Relaxed structures: La4TiCAs4

Hydrostatic pressure was applied to La4TiCAs4. The atoms and the lattice relaxed at each pressure.

La4TiCAs4 (P-6m2), at 2 GPa, relaxed in PBEsol (Quantum ESPRESSO):
{"group": "P-6m2", "cell": {"a": 9.187, "c": 4.116}, "sites": [["As", "1f", "2/3", "1/3", 0.5], ["As", "3j", 0.1553, 0.3106, 0], ["C", "1b", 0, 0, 0.5], ["La", "1c", "1/3", "2/3", 0], ["La", "3k", 0.3102, 0.1551, 0.5], ["Ti", "1a", 0, 0, 0]]}

La4TiCAs4 (P-6m2), at 4 GPa, relaxed in PBEsol (Quantum ESPRESSO):
{"group": "P-6m2", "cell": {"a": 9.117, "c": 4.048}, "sites": [["As", "1f", "2/3", "1/3", 0.5], ["As", "3j", 0.1557, 0.3115, 0], ["C", "1b", 0, 0, 0.5], ["La", "1c", "1/3", "2/3", 0], ["La", "3k", 0.3118, 0.1559, 0.5], ["Ti", "1a", 0, 0, 0]]}

La4TiCAs4 (P-6m2), at 6 GPa, relaxed in PBEsol (Quantum ESPRESSO):
{"group": "P-6m2", "cell": {"a": 9.053, "c": 3.99}, "sites": [["As", "1f", "2/3", "1/3", 0.5], ["As", "3j", 0.1561, 0.3123, 0], ["C", "1b", 0, 0, 0.5], ["La", "1c", "1/3", "2/3", 0], ["La", "3k", 0.3131, 0.1565, 0.5], ["Ti", "1a", 0, 0, 0]]}
